Relaxed structures: HgIn4As4Se

In HgIn4As4Se, every Hg atom was replaced by Zn or Cd. Each began in the structure of HgIn4As4Se, and the atoms and the lattice relaxed within its symmetry.

ZnIn4As4Se (R3m), relaxed in PBEsol:
{"group": "R3m", "cell": {"a": 4.26, "c": 51.833}, "sites": [["As", "3a", 0, 0, 0.0448], ["As", "3a", 0, 0, 0.2494], ["As", "3a", 0, 0, 0.4463], ["As", "3a", 0, 0, 0.8478], ["In", "3a", 0, 0, 0.1983], ["In", "3a", 0, 0, 0.3952], ["In", "3a", 0, 0, 0.5996], ["In", "3a", 0, 0, 0.7967], ["Se", "3a", 0, 0, 0.6504], ["Zn", "3a", 0, 0, 0.9985]]}

CdIn4As4Se (R3m), relaxed in r2SCAN:
{"group": "R3m", "cell": {"a": 4.321, "c": 53.052}, "sites": [["As", "3a", 0, 0, 0.1522], ["As", "3a", 0, 0, 0.552], ["As", "3a", 0, 0, 0.7524], ["As", "3a", 0, 0, 0.9518], ["Cd", "3a", 0, 0, 0.0008], ["In", "3a", 0, 0, 0.2024], ["In", "3a", 0, 0, 0.4031], ["In", "3a", 0, 0, 0.6022], ["In", "3a", 0, 0, 0.8026], ["Se", "3a", 0, 0, 0.3535]]}

CdIn4As4Se (R3m), relaxed in PBEsol:
{"group": "R3m", "cell": {"a": 4.305, "c": 52.758}, "sites": [["As", "3a", 0, 0, 0.1522], ["As", "3a", 0, 0, 0.5521], ["As", "3a", 0, 0, 0.7523], ["As", "3a", 0, 0, 0.952], ["Cd", "3a", 0, 0, 0.0011], ["In", "3a", 0, 0, 0.2024], ["In", "3a", 0, 0, 0.4029], ["In", "3a", 0, 0, 0.6024], ["In", "3a", 0, 0, 0.8025], ["Se", "3a", 0, 0, 0.3531]]}
